Computed properties of Mg3PAs (Pmm2)

The formula and the starting structure were drawn at random, so another structure may well be more stable.

VASP relaxed the cell in PBEsol, with PBE PAW potentials (Mg, P, As), a 370 eV cutoff, Gaussian smearing of 0.02 eV. That geometry also served for the hybrid HSE06@PBE (GPAW). A copy was also relaxed with the machine-learned potential PET-OMat-S.

Computing times, on virtual CPUs of a shared server
Method | k-points | One run
PBEsol (VASP) | 6×6×4 | not given
r2SCAN (VASP) | 6×6×4 | not given
HSE06@PBE (GPAW) | 3×3×2 | 37 s on 1 CPU
PET-OMat-S | n/a | under 1 s on 1 CPU
One run is the wall time to compute the 5-atom cell from scratch, at fixed geometry with those k-points, plus any analysis of its bands, orbitals and charges, which differs between methods.

The formation energy's elemental references include orthorhombic P.

data_Mg3PAs
_symmetry_space_group_name_H-M 'Pmm2'
_symmetry_Int_Tables_number 25
_cell_length_a 4.231
_cell_length_b 4.334
_cell_length_c 6.199
_cell_angle_alpha 90
_cell_angle_beta 90
_cell_angle_gamma 90
loop_
_atom_site_label
_atom_site_fract_x
_atom_site_fract_y
_atom_site_fract_z
Mg1 0.5 0.5 0.1271
Mg2 0 0 0.1418
Mg3 0.5 0.5 0.6231
P1 0 0.5 0.3686
As1 0.5 0 0.8834

Property | Method and value
Band gap (eV) | PBEsol gives 1.18, HSE06@PBE gives 1.92
Formation energy (eV/atom) | PBEsol gives −0.554, PET-OMat-S gives −0.576
Volume per atom (Å³) | PBEsol gives 22.74, PET-OMat-S gives 23.29
Bulk modulus (GPa) | PBEsol gives 51, PET-OMat-S gives 48
Shear modulus (GPa) | PBEsol gives 30, PET-OMat-S gives 29

In PBEsol the valence edge is mainly As p and P p. r2SCAN in the program VASP disagrees on the formation energy, giving −0.726 eV/atom.

At 0 K, PBEsol finds no imaginary vibration at the zone centre.